Relaxed surfaces of Ti5Ge2N8 (Cmmm)

Miller indices refer to the conventional cell with roughly a = 12.0 Å, b = 6.0 Å, c = 4.2 Å. A slab's termination, or an adsorbate's site, needn't be the most stable one. Unless it was free, the lattice is the bulk crystal's, which may come from another functional.

A (001) slab (6 Ge, 24 N and 15 Ti atoms), relaxed in r2SCAN with the first 15 atoms held:
45
Lattice="5.8985 0 0 2.9492 6.0179 0 0 0 25.139" pbc="T T F"
N 0 0 11.526
N 2.949 0 11.526
Ti 1.436 1.392 11.526
Ti 4.462 1.392 11.526
N 2.949 3.045 11.526
N 5.898 2.973 11.526
Ti 4.385 4.626 11.526
Ti 7.411 4.626 11.526
Ti 2.949 0 13.613
N 1.555 1.666 13.613
N 4.344 1.666 13.613
Ge 5.898 2.925 13.613
Ge 2.949 3.093 13.613
N 4.504 4.351 13.613
N 7.293 4.351 13.613
N 0 0 7.167
N 2.949 0 7.238
N 2.949 3.024 7.346
N 5.898 2.994 7.346
Ti 1.475 1.428 7.443
Ti 4.424 1.428 7.443
Ti 4.424 4.59 7.443
Ti 7.373 4.59 7.443
Ti 2.949 0 9.422
N 1.546 1.644 9.418
N 4.353 1.644 9.418
Ge 5.898 2.929 9.421
Ge 2.949 3.089 9.421
N 4.495 4.374 9.418
N 7.302 4.374 9.418
N 0 0 15.704
N 2.949 0 15.725
Ti 1.432 1.395 15.727
Ti 4.467 1.395 15.727
N 5.898 2.96 15.667
N 2.949 3.057 15.667
Ti 4.381 4.623 15.727
Ti 7.416 4.623 15.727
Ti 2.949 0 17.731
Ge 5.898 2.884 17.72
Ge 2.949 3.134 17.72
N 1.591 1.678 17.766
N 4.307 1.678 17.766
N 4.541 4.34 17.766
N 7.256 4.34 17.766

A (210) slab (10 Ge, 40 N and 25 Ti atoms), relaxed in r2SCAN:
75
Lattice="4.1756 0 0 0 16.8532 0 0 0 23.4659" pbc="T T F"
N 0 0.108 7.337
Ge 0 10.451 7.384
N 2.088 10.662 7.417
N 2.088 2.102 7.527
N 0 3.984 7.537
N 0 8.49 7.523
N 2.088 14.812 7.459
Ti 2.088 4.388 7.579
N 2.088 6.261 7.589
Ti 2.088 8.241 7.595
N 0 12.792 7.612
Ti 2.088 12.772 7.637
Ti 2.088 0 7.677
Ge 0 2.022 7.658
Ti 0 14.892 7.665
N 0 10.616 9.428
N 2.088 4.234 9.55
Ge 0 4.264 9.549
N 2.088 0.018 9.637
N 0 2.263 9.602
Ti 2.088 6.377 9.561
N 2.088 8.425 9.6
Ti 0 8.468 9.563
Ti 2.088 10.462 9.634
N 2.088 12.643 9.611
Ti 2.088 14.892 9.61
Ti 2.088 1.984 9.667
Ge 0 12.575 9.66
N 0 14.607 9.693
N 0 6.259 9.826
N 0 4.228 11.541
Ti 2.088 0.002 11.595
N 0 12.774 11.647
Ti 0 2.064 11.733
N 2.088 2.064 11.733
Ti 2.088 8.526 11.666
N 2.088 10.491 11.733
N 2.088 14.735 11.716
Ge 0 14.751 11.686
Ge 0 6.231 11.78
N 2.088 6.247 11.75
N 0 8.208 11.819
Ti 2.088 12.456 11.8
Ti 2.088 4.127 11.871
N 0 16.754 11.925
N 0 14.723 13.64
Ti 2.088 2.145 13.799
N 2.088 4.111 13.829
N 0 6.375 13.773
Ge 0 8.407 13.806
Ti 2.088 10.52 13.832
N 0 1.866 13.864
Ti 2.088 6.09 13.856
N 2.088 8.339 13.855
Ti 0 12.514 13.903
N 2.088 12.557 13.866
Ti 2.088 14.605 13.905
Ge 0 16.718 13.917
N 2.088 16.748 13.916
N 0 10.366 14.038
Ge 0 2.107 15.808
Ti 2.088 4.129 15.789
Ti 0 6.09 15.801
Ti 2.088 8.21 15.829
N 0 0.145 15.929
N 2.088 2.027 15.939
N 0 8.19 15.854
N 0 12.492 15.943
Ti 2.088 12.741 15.871
N 2.088 14.721 15.877
Ti 2.088 16.594 15.887
N 2.088 6.17 16.006
N 2.088 10.32 16.049
N 0 4.021 16.129
Ge 0 10.531 16.082

A (100) slab (8 Ge, 32 N and 20 Ti atoms), relaxed in r2SCAN:
60
Lattice="7.2269 0 0 2.4016 6.8162 0 0 0 26.6635" pbc="T T F"
Ge 4.747 3.512 7.18
N 6.17 1.499 7.482
N 3.498 5.273 7.487
Ge 2.417 6.804 7.768
N 3.609 2.564 8.615
N 6.023 4.273 8.617
N 1.276 0.876 8.799
N 8.39 5.912 8.808
Ti 4.852 1.028 8.905
Ti 7.056 2.587 8.904
Ti 2.571 4.236 8.948
Ti 4.787 5.807 8.947
Ti 2.347 1.664 10.104
Ti 7.288 5.162 10.104
N 3.624 0.008 10.255
N 5.979 1.773 10.333
N 8.424 3.408 10.254
N 3.657 5.052 10.361
Ti 4.851 0.881 11.698
Ti 7.201 2.532 11.698
Ti 2.439 4.283 11.718
Ti 4.78 5.952 11.717
N 1.282 0.909 11.935
N 3.534 2.501 11.967
N 6.1 4.319 11.992
N 8.349 5.914 11.96
Ge 7.228 0.01 13.217
Ge 4.818 3.406 13.225
N 3.616 0.006 13.326
N 6.021 1.709 13.265
N 1.204 3.409 13.319
N 3.613 5.114 13.272
Ge 2.415 1.705 13.366
Ge 7.218 5.119 13.374
N 1.128 0.799 14.599
N 3.695 2.615 14.624
N 8.504 6.023 14.631
N 5.945 4.21 14.656
Ti 4.785 0.834 14.892
Ti 7.253 2.587 14.873
Ti 2.378 4.24 14.873
Ti 4.848 5.983 14.893
N 1.248 3.347 16.23
N 3.569 0.067 16.257
N 6.016 1.702 16.336
N 3.616 5.121 16.337
Ti 4.879 3.456 16.487
Ti 9.566 6.774 16.487
Ti 7.387 2.532 17.644
Ti 2.378 4.1 17.643
Ti 4.646 0.883 17.686
Ti 4.845 6.138 17.687
N 5.978 4.204 17.792
N 8.493 5.985 17.783
N 1.196 0.856 17.974
N 3.61 2.565 17.976
Ge 7.234 5.099 18.823
N 8.319 3.57 19.104
N 6.166 6.611 19.108
Ge 2.338 1.806 19.411

A (310) slab (8 Ge, 32 N and 20 Ti atoms), relaxed in r2SCAN with the first 23 atoms held:
60
Lattice="4.1756 0 0 0 10.7004 0 0 0 27.6137" pbc="T T F"
Ti 0 2.439 11.467
N 2.088 2.439 11.467
Ti 2.088 0.405 11.767
N 0 0.348 12.06
Ge 0 9.055 12.226
N 2.088 9.028 12.266
N 0 7.1 12.622
Ti 2.088 6.848 12.782
N 2.088 4.877 13.125
Ti 2.088 2.907 13.469
N 0 2.655 13.629
Ge 0 0.699 14.024
N 2.088 0.726 13.985
N 0 9.406 14.191
Ti 2.088 9.35 14.484
Ti 0 7.316 14.784
N 2.088 7.316 14.784
Ti 2.088 5.282 15.084
N 0 5.225 15.378
Ge 0 3.232 15.544
N 2.088 3.205 15.583
N 0 1.277 15.939
Ti 2.088 1.024 16.1
Ge 0 1.438 7.153
N 2.088 1.392 7.49
N 0 10.142 7.524
Ti 2.088 10.241 7.924
N 2.088 8.167 8.134
Ti 0 8.316 8.258
N 0 6.196 8.632
Ti 2.088 6.234 8.7
Ge 0 4.097 8.92
N 2.088 4.195 8.934
Ti 2.088 1.934 9.348
N 0 2.183 9.322
N 2.088 10.66 9.824
Ti 2.088 8.736 10.203
N 0 8.445 10.321
N 2.088 6.554 10.639
Ge 0 6.497 10.737
N 0 4.545 10.87
Ti 2.088 4.425 11.14
N 2.088 9.757 16.44
Ti 2.088 7.788 16.761
N 0 7.52 16.883
Ge 0 5.575 17.343
N 2.088 5.628 17.319
N 0 3.584 17.48
Ti 2.088 3.516 17.741
N 2.088 1.48 18.232
Ti 0 1.406 18.41
Ti 2.088 10.089 18.362
Ge 0 8.151 18.729
N 0 10.016 18.706
N 2.088 8.096 18.871
Ti 2.088 5.919 19.266
N 0 6.291 19.265
N 2.088 4.095 19.669
Ti 2.088 2.291 20.128
N 0 1.951 20.21
